Relaxed structures: P6/mmm AlB2(10-11) on C2/m Al2O3(100)

5 cells of AlB2(10-11) on 4 of Al2O3(100), with [01-1-1] along [011]; the film is strained by +4.3% and +0.3% in the plane and −1.0% along its normal. The learned potential PET-MAD placed the film on the substrate, for up to three pairs of terminations. DFT then relaxed up to 6 Å on each side of the interface, with the rest of the substrate held and the rest of the film rigid, and the same atoms of each slab alone.

The interface (94 Al, 60 B and 96 O atoms), relaxed in r2SCAN+rVV10:
250
Lattice="2.9028 5.6097 0 -8.7086 5.6097 0 0 0 48" pbc="T T F"
O -1.451 1.139 7.117
O -4.355 4.311 7.142
O -1.452 4.311 7.142
O 1.451 4.311 7.142
O -7.257 6.749 7.117
O -4.354 6.749 7.117
O -1.451 6.749 7.117
O -4.355 9.92 7.142
Al -5.805 5.534 7.376
Al -2.902 5.534 7.376
Al 0 5.534 7.376
Al -5.805 11.144 7.376
Al -1.451 2.719 7.956
Al -7.256 8.329 7.956
Al -4.354 8.329 7.956
Al -1.451 8.329 7.956
O -2.902 2.703 8.971
O 0.001 2.703 8.971
O -5.805 8.312 8.971
O -2.902 8.312 8.971
O -5.805 5.559 9.195
O -2.902 5.559 9.195
O 0.001 5.559 9.195
O -5.805 11.168 9.195
Al -7.256 5.522 10.161
Al -4.354 5.522 10.161
Al -1.451 5.522 10.161
Al 1.452 5.522 10.161
Al -2.902 2.798 10.853
Al 0.001 2.798 10.853
O -4.353 3.965 10.945
O -1.451 3.965 10.945
O 1.452 3.965 10.945
Al -5.805 8.408 10.853
Al -2.902 8.408 10.853
O -4.354 9.575 10.945
O -1.451 1.454 11.05
O -7.256 7.064 11.05
O -4.353 7.064 11.05
O -1.451 7.064 11.05
O -2.903 2.636 12.799
O 0 2.636 12.799
O -5.806 8.245 12.799
O -2.903 8.245 12.799
O 0 0.106 12.927
O -5.806 5.715 12.927
O -2.903 5.715 12.927
O 0 5.715 12.927
Al -1.451 1.284 12.969
Al -7.257 6.894 12.969
Al -4.354 6.894 12.969
Al -1.451 6.894 12.969
Al -5.806 4.162 13.737
Al -2.903 4.162 13.737
Al 0 4.162 13.737
Al -5.806 9.772 13.737
O -4.354 4.113 14.718
O -1.451 4.113 14.718
O 1.451 4.113 14.718
O -4.354 9.723 14.718
O -1.451 1.406 14.827
O -7.257 7.016 14.827
O -4.354 7.016 14.827
O -1.451 7.016 14.827
Al 0 1.357 15.809
Al -5.806 6.966 15.809
Al -2.903 6.966 15.809
Al 0 6.966 15.809
Al -4.354 4.235 16.577
Al -1.451 4.235 16.577
Al 1.451 4.235 16.577
O -5.806 5.413 16.619
O -2.903 5.413 16.619
O 0 5.413 16.619
Al -4.354 9.845 16.577
O -5.806 11.023 16.619
O -2.903 2.883 16.747
O 0 2.883 16.747
O -5.806 8.493 16.747
O -2.903 8.493 16.747
O -4.354 4.061 18.5
O -1.451 4.061 18.5
O 1.451 4.061 18.5
O -4.354 9.671 18.5
O -1.451 1.531 18.628
O -7.257 7.141 18.628
O -4.354 7.141 18.628
O -1.451 7.141 18.628
Al -2.903 2.709 18.67
Al 0 2.709 18.67
Al -5.806 8.319 18.67
Al -2.903 8.319 18.67
Al -7.257 5.587 19.438
Al -4.354 5.587 19.438
Al -1.451 5.587 19.438
Al 1.451 5.587 19.438
O -5.806 5.538 20.42
O -2.903 5.538 20.42
O 0 5.538 20.42
O -5.806 11.148 20.42
O -2.903 2.831 20.529
O 0 2.831 20.529
O -5.806 8.441 20.529
O -2.903 8.441 20.529
Al -1.451 2.782 21.511
Al -7.257 8.392 21.511
Al -4.354 8.392 21.511
Al -1.451 8.392 21.511
Al 0 0.05 22.279
O -1.451 1.228 22.321
Al -5.806 5.66 22.279
Al -2.903 5.66 22.279
Al 0 5.66 22.279
O -7.257 6.838 22.321
O -4.354 6.838 22.321
O -1.451 6.838 22.321
O -4.354 4.308 22.449
O -1.451 4.308 22.449
O 1.451 4.308 22.449
O -4.354 9.918 22.449
O -5.813 5.485 24.201
O -2.9 5.474 24.199
O 0.004 5.492 24.219
O -5.809 11.11 24.211
O -2.9 2.945 24.341
O -5.814 8.582 24.309
O -2.9 8.566 24.301
O -0.002 2.966 24.373
Al -4.361 4.126 24.371
Al -1.458 4.132 24.373
Al 1.462 4.147 24.384
Al -4.356 9.745 24.385
Al -5.832 7.028 25.107
Al -2.878 7.011 25.102
Al -0.023 1.403 25.179
Al 0.012 7.013 25.179
O -4.348 7.024 26.029
O -7.263 6.974 26.117
O -1.456 6.968 26.133
O -1.46 1.323 26.191
O -4.394 4.21 26.229
O -1.47 4.242 26.234
O 1.507 4.276 26.262
O -4.351 9.862 26.265
Al -2.938 4.185 27.211
Al 0.01 4.166 27.152
Al -5.809 4.259 27.253
Al -5.774 9.867 27.301
Al -4.391 6.976 27.83
O -2.975 5.794 27.945
O -2.969 2.602 28.021
O 0.001 2.635 27.967
Al -1.482 6.917 28.006
Al -7.206 7.115 27.99
O -5.744 8.261 28.002
Al -1.46 1.493 28.109
O -5.812 5.819 28.059
O 0.027 5.613 28.225
O -2.894 8.307 28.223
O 0.072 0.155 28.339
Al 0.061 5.279 30.135
Al -2.738 8.56 30.143
Al 0.175 0.378 30.356
B -1.763 1.624 30.516
B -1.844 6.247 30.52
B 1.132 2.642 30.556
B -4.67 4.912 30.652
B -4.667 9.409 30.679
Al -2.636 3.932 30.77
Al -5.518 7.291 30.855
B -0.52 2.692 31.135
B -6.36 9.427 31.12
B -6.335 4.904 31.229
B -3.48 6.091 31.17
B -0.521 7.227 31.171
B -3.805 2.607 32.54
B -0.925 3.738 32.502
B 1.965 4.861 32.497
B -6.741 6 32.528
B -3.832 7.09 32.56
Al -1.716 1.421 32.746
Al 1.121 2.634 32.788
Al -1.709 6.006 32.75
Al -4.643 4.815 32.857
Al -4.628 9.34 32.853
B -2.557 3.679 33.19
B 0.32 4.826 33.162
B -8.388 5.924 33.175
B -5.478 7.039 33.217
B -2.565 8.154 33.204
B -0.084 1.33 34.519
B -2.974 4.697 34.524
B -0.076 5.808 34.537
B -5.89 8.076 34.521
B -2.97 9.172 34.533
Al -0.879 3.557 34.816
Al 2.019 4.683 34.817
Al -6.697 5.809 34.831
Al -3.766 6.915 34.832
Al -0.871 8.023 34.833
B -1.719 1.278 35.182
B 1.183 2.4 35.182
B -4.622 4.643 35.182
B -1.719 5.765 35.182
B -4.622 9.131 35.182
B -2.092 2.293 36.527
B 0.811 3.415 36.527
B -4.995 5.659 36.527
B -2.092 6.781 36.527
B -4.995 10.146 36.527
Al -0.009 1.141 36.857
Al -2.912 4.507 36.857
Al -0.009 5.629 36.857
Al -5.815 7.873 36.857
Al -2.912 8.995 36.857
B -0.831 3.347 37.198
B 2.071 4.468 37.198
B -6.637 5.591 37.198
B -3.734 6.712 37.198
B -0.831 7.834 37.198
B -4.126 3.255 38.53
B -1.223 4.377 38.53
B 1.679 5.499 38.53
B -7.029 6.621 38.53
B -4.126 7.743 38.53
Al -2.036 2.073 38.823
Al 0.867 3.195 38.823
Al -4.939 5.439 38.823
Al -2.036 6.561 38.823
Al -4.939 9.927 38.823
B 0.032 0.959 39.173
B -2.87 4.325 39.173
B 0.032 5.447 39.173
B -5.773 7.691 39.173
B -2.87 8.813 39.173
B -0.348 1.975 40.555
B -6.153 4.219 40.555
B -3.251 5.34 40.555
B -0.348 6.463 40.555
B -6.153 8.706 40.555
Al -4.048 2.999 40.878
Al -1.145 4.121 40.878
Al 1.758 5.243 40.878
Al -6.95 6.365 40.878
Al -4.047 7.487 40.878
B -2.017 1.979 41.033
B 0.886 3.101 41.033
B -4.92 5.345 41.033
B -2.017 6.467 41.033
B -4.919 9.833 41.033

The strained slab of P6/mmm AlB2(10-11) alone (30 Al and 60 B atoms), relaxed in r2SCAN+rVV10:
90
Lattice="2.9028 5.6097 0 -8.7086 5.6097 0 0 0 24" pbc="T T F"
Al 0.268 0.549 6.777
B -1.784 1.538 6.771
B 1.12 2.66 6.771
Al -2.635 3.915 6.777
B -4.686 4.903 6.77
Al 0.268 5.037 6.777
B -1.784 6.025 6.771
Al -5.538 7.281 6.777
Al -2.635 8.403 6.777
B -4.686 9.391 6.77
B -0.55 2.648 7.324
B -6.356 4.893 7.325
B -3.453 6.014 7.325
B -0.55 7.136 7.324
B -6.355 9.38 7.325
B -3.859 2.579 8.66
B -0.956 3.701 8.66
B 1.946 4.823 8.66
B -6.762 5.945 8.661
B -3.859 7.067 8.66
Al -1.766 1.442 8.977
Al 1.137 2.564 8.977
Al -4.669 4.808 8.977
Al -1.766 5.93 8.977
Al -4.669 9.296 8.977
B -2.6 3.646 9.326
B 0.302 4.768 9.325
B -8.406 5.889 9.325
B -5.503 7.012 9.325
B -2.6 8.134 9.325
B -0.092 1.295 10.664
B -2.995 4.661 10.665
B -0.092 5.783 10.664
B -5.898 8.027 10.664
B -2.995 9.149 10.664
Al -0.899 3.515 10.966
Al 2.003 4.637 10.966
Al -6.705 5.759 10.966
Al -3.802 6.881 10.966
Al -0.899 8.003 10.966
B -1.734 1.243 11.326
B 1.169 2.365 11.326
B -4.637 4.609 11.326
B -1.734 5.731 11.326
B -4.637 9.097 11.326
B -2.107 2.258 12.671
B 0.796 3.38 12.671
B -5.01 5.624 12.671
B -2.107 6.746 12.671
B -5.01 10.112 12.671
Al -0.023 1.107 13.002
Al -2.926 4.473 13.002
Al -0.023 5.595 13.002
Al -5.829 7.838 13.002
Al -2.926 8.96 13.002
B -0.846 3.312 13.342
B 2.057 4.434 13.342
B -6.652 5.556 13.342
B -3.749 6.678 13.342
B -0.846 7.8 13.342
B -4.141 3.22 14.675
B -1.238 4.342 14.675
B 1.665 5.464 14.675
B -7.044 6.586 14.675
B -4.141 7.708 14.675
Al -2.051 2.039 14.967
Al 0.852 3.16 14.967
Al -4.954 5.404 14.967
Al -2.051 6.526 14.967
Al -4.954 9.892 14.967
B 0.018 0.924 15.317
B -2.885 4.29 15.317
B 0.018 5.412 15.317
B -5.788 7.656 15.317
B -2.885 8.778 15.317
B -0.362 1.94 16.7
B -6.168 4.184 16.7
B -3.265 5.306 16.7
B -0.362 6.428 16.7
B -6.168 8.672 16.7
Al -4.062 2.964 17.023
Al -1.159 4.086 17.023
Al 1.744 5.208 17.023
Al -6.965 6.33 17.023
Al -4.062 7.452 17.023
B -2.031 1.945 17.178
B 0.872 3.067 17.178
B -4.934 5.31 17.178
B -2.031 6.432 17.178
B -4.934 9.798 17.178
